Relaxed surfaces of BaHo2Te4 (Pnma)

Miller indices refer to the conventional cell with roughly a = 13.6 Å, b = 4.5 Å, c = 16.1 Å. A slab's termination, or an adsorbate's site, needn't be the most stable one. Unless it was free, the lattice is the bulk crystal's, which may come from another functional.

A (100) slab (4 Ba, 8 Ho and 16 Te atoms), relaxed in r2SCAN+rVV10:
28
Lattice="4.4296 0 0 0 16.105 0 0 0 29.1415" pbc="T T F"
Ba 1.107 2.85 8.38
Te 3.322 5.381 8.398
Te 3.322 0.388 9.355
Te 1.107 9.275 9.749
Ho 1.107 6.39 10.302
Ho 1.107 14.588 10.362
Te 3.322 12.678 10.778
Te 1.107 3.481 11.655
Ho 3.322 9.734 11.715
Ho 3.322 1.608 12.418
Te 3.322 6.787 12.394
Te 1.107 15.692 13.036
Te 1.107 10.573 13.843
Ba 3.322 13.291 14.412
Ba 1.107 5.238 14.729
Te 3.322 2.52 15.298
Te 3.322 7.64 16.106
Ho 1.107 9.66 16.724
Te 1.107 14.839 16.748
Ho 1.107 1.682 17.427
Te 3.322 11.534 17.487
Te 1.107 4.626 18.363
Ho 3.322 6.535 18.78
Ho 3.322 14.442 18.839
Te 3.322 1.223 19.393
Te 1.107 8.441 19.787
Te 1.107 13.433 20.743
Ba 3.322 10.902 20.761

A (001) slab (4 Ba, 8 Ho and 16 Te atoms), relaxed in r2SCAN+rVV10:
28
Lattice="4.4296 0 0 0 13.6577 0 0 0 30.8087" pbc="T T F"
Te 3.322 13.629 7.961
Te 1.107 9.691 8.699
Ba 3.322 3.085 9.201
Ho 3.322 8.011 9.693
Ho 1.107 12.608 9.674
Te 1.107 5.751 9.778
Te 1.107 1.66 11.218
Te 3.322 11.855 11.829
Te 3.322 7.973 12.623
Ho 1.107 5.866 12.935
Ho 3.322 0.889 13.135
Te 3.322 3.952 13.875
Ba 1.107 10.381 14.085
Te 1.107 0.236 15.056
Te 1.107 7.065 15.752
Ba 1.107 3.552 16.723
Te 3.322 10.781 16.933
Ho 3.322 7.718 17.674
Ho 1.107 12.695 17.874
Te 3.322 1.144 18.186
Te 3.322 5.026 18.98
Te 1.107 8.489 19.591
Te 1.107 12.58 21.03
Ho 3.322 1.182 21.116
Ho 1.107 5.779 21.135
Ba 3.322 9.914 21.608
Te 1.107 2.862 22.11
Te 3.322 6.8 22.848

A (101) slab (4 Ba, 8 Ho and 16 Te atoms), relaxed in r2SCAN+rVV10 with the first 13 atoms held:
28
Lattice="4.4296 0 0 0 21.1164 0 0 0 27.3338" pbc="T T F"
Te 1.107 7.618 11.459
Te 3.322 0.152 11.857
Te 1.107 17.467 12.061
Ho 3.322 5.675 12.286
Te 3.322 13.803 12.399
Te 1.107 3.733 12.975
Ho 1.107 0.825 13.896
Te 1.107 10.69 13.904
Ba 3.322 16.718 14.691
Ho 3.322 12.419 15.117
Te 3.322 6.796 15.177
Te 1.107 19.377 15.491
Te 3.322 1.739 15.8
Te 3.322 8.697 8.064
Te 1.107 19.867 8.517
Ho 1.107 6.831 8.667
Te 3.322 15.796 8.771
Te 3.322 4.65 9.3
Ba 1.107 1.851 9.809
Ho 3.322 18.583 10.041
Ho 1.107 15.024 10.601
Ba 3.322 10.309 11.246
Te 1.107 14.278 16.017
Ho 1.107 8.877 16.11
Ba 1.107 4.236 16.326
Te 3.322 10.302 17.438
Ho 3.322 20.533 17.57
Te 1.107 0.412 19.162

A (111) slab (12 Ba, 24 Ho and 48 Te atoms), relaxed in r2SCAN+rVV10:
84
Lattice="14.3581 0 0 1.3666 16.647 0 0 0 28.0814" pbc="T T F"
Te 4.391 14.247 7.83
Te 7.992 1.385 8.187
Te 9.024 9.291 8.167
Te 1.331 10.857 8.509
Te 1.206 2.822 8.673
Ho 2.833 16.561 8.78
Te 12.981 7.587 9.073
Ho 10.356 0.12 9.223
Ba 6.56 7.158 9.176
Ba 7.151 15.668 9.397
Te 9.372 5.21 9.574
Te 14.543 15.704 9.6
Ho 9.212 11.648 9.749
Ho 3.784 11.912 9.692
Te 10.503 14.323 10.155
Te 5.096 4.201 10.288
Ba 12.87 4.415 10.326
Ho 1.098 8.506 10.347
Ho 10.436 7.845 10.509
Ba 13.667 12.518 10.726
Ho 7.812 2.985 10.809
Te 6.683 12.37 10.923
Te 4.014 9.157 11.138
Te 2.888 0.054 11.303
Ho 2.494 3.081 11.371
Te 10.49 1.612 11.638
Te 1.38 5.876 11.941
Te 10.771 10.612 11.906
Te 2.627 13.066 12.107
Te 7.739 8.093 12.252
Te 6.582 0.483 12.389
Ho 1.467 15.848 12.533
Te 14.386 9.79 12.778
Te 14.242 2.163 12.876
Ba 4.844 6.232 13.095
Te 11.604 6.414 13.095
Ho 10.582 15.778 13.086
Ho 8.036 10.857 13.45
Ba 5.754 14.508 13.532
Te 7.922 4.204 13.687
Ho 2.819 10.537 13.747
Te 13.341 14.586 13.689
Ho 14.272 7.176 14.335
Te 3.75 3.127 14.393
Te 9.169 13.51 14.395
Ba 11.337 3.205 14.549
Ho 9.055 6.857 14.631
Ho 6.509 1.936 14.995
Te 5.487 11.3 14.986
Ba 12.247 11.481 14.987
Te 2.849 15.55 15.205
Te 2.705 7.924 15.303
Ho 1.266 1.865 15.548
Te 9.142 0.583 15.692
Te 9.352 9.621 15.829
Te 14.464 4.648 15.974
Te 1.354 11.837 16.14
Te 6.32 7.102 16.175
Te 6.601 16.102 16.444
Ho 14.597 14.633 16.71
Te 12.837 1.012 16.778
Te 13.077 8.557 16.944
Te 10.408 5.343 17.158
Ho 9.28 14.729 17.273
Ba 3.425 5.196 17.355
Ho 6.655 9.868 17.572
Ho 1.635 9.208 17.734
Ba 4.222 13.298 17.756
Te 11.996 13.512 17.793
Te 6.589 3.391 17.927
Ho 7.88 6.066 18.332
Ho 13.307 5.801 18.389
Te 2.548 2.01 18.481
Te 7.72 12.503 18.508
Ba 9.941 2.046 18.685
Ho 5.369 0.946 18.858
Ba 10.532 10.556 18.905
Te 4.11 10.126 19.008
Ho 14.258 1.153 19.301
Te 1.527 14.892 19.408
Te 1.402 6.857 19.572
Te 8.067 8.423 19.914
Te 9.099 16.329 19.895
Te 12.7 3.466 20.251

A (100) slab (8 Ba, 16 Ho and 32 Te atoms), relaxed in r2SCAN+rVV10 with the first 32 atoms held:
56
Lattice="4.4296 0 0 0 16.105 0 0 0 42.7993" pbc="T T F"
Te 1.107 10.619 13.947
Ba 3.322 13.368 14.413
Ba 1.107 5.315 14.729
Te 3.322 2.566 15.194
Te 3.322 7.587 16.251
Te 1.107 14.879 16.742
Ho 1.107 9.604 16.877
Ho 1.107 1.761 17.185
Te 3.322 11.531 17.608
Te 1.107 4.574 18.362
Ho 3.322 14.344 18.786
Ho 3.322 6.501 19.094
Te 3.322 1.226 19.228
Te 1.107 8.518 19.72
Te 1.107 13.539 20.776
Ba 3.322 10.79 21.242
Ba 1.107 2.737 21.558
Te 3.322 5.486 22.023
Te 3.322 0.465 23.079
Te 1.107 9.279 23.571
Ho 1.107 14.553 23.706
Ho 1.107 6.292 24.014
Te 3.322 12.627 24.437
Te 1.107 3.478 25.191
Ho 3.322 9.813 25.614
Ho 3.322 1.552 25.922
Te 3.322 6.826 26.057
Te 1.107 15.64 26.549
Te 1.107 10.619 27.605
Ba 3.322 13.368 28.07
Ba 1.107 5.315 28.387
Te 3.322 2.566 28.852
Ba 1.107 2.931 8.351
Te 3.322 5.455 8.404
Te 3.322 0.425 9.295
Te 1.107 9.353 9.842
Ho 1.107 6.467 10.317
Ho 1.107 14.614 10.337
Te 3.322 12.725 10.791
Te 1.107 3.531 11.63
Ho 3.322 9.79 11.835
Ho 3.322 1.636 12.296
Te 3.322 6.821 12.415
Te 1.107 15.749 13.001
Te 3.322 7.697 29.798
Te 1.107 14.873 30.384
Ho 1.107 9.689 30.504
Ho 1.107 1.737 30.964
Te 3.322 11.584 31.17
Te 1.107 4.672 32.008
Ho 3.322 6.561 32.463
Ho 3.322 14.52 32.482
Te 3.322 1.3 32.958
Te 1.107 8.477 33.504
Ba 3.322 10.983 34.449
Te 1.107 13.508 34.395
